Relaxed surfaces of NaSe2Nb4Ta12W5 (P4/mmm)

Miller indices refer to the conventional cell with roughly a = 3.3 Å, c = 39.3 Å. A slab's termination, or an adsorbate's site, needn't be the most stable one. Unless it was free, the lattice is the bulk crystal's, which may come from another functional.

A (001) slab (1 Na, 4 Nb, 2 Se, 12 Ta and 5 W atoms), relaxed in r2SCAN with the first 18 atoms held:
24
Lattice="3.2842 0 0 0 3.2842 0 0 0 52.199" pbc="T T F"
Nb 0 0 12.081
Ta 1.642 1.642 13.791
W 0 0 15.385
Ta 1.642 1.642 16.927
Ta 0 0 18.66
W 1.642 1.642 20.216
Ta 0 0 21.768
Ta 1.642 1.642 23.501
W 0 0 25.056
Ta 1.642 1.642 26.61
Ta 0 0 28.344
W 1.642 1.642 29.896
Ta 0 0 31.451
Ta 1.642 1.642 33.184
W 0 0 34.726
Ta 1.642 1.642 36.32
Nb 0 0 38.03
Ta 1.642 1.642 39.604
Se 1.642 1.642 7.552
Nb 0 0 8.796
Ta 1.642 1.642 10.491
Nb 0 0 41.309
Se 1.642 1.642 42.631
Na 0 0 44.789
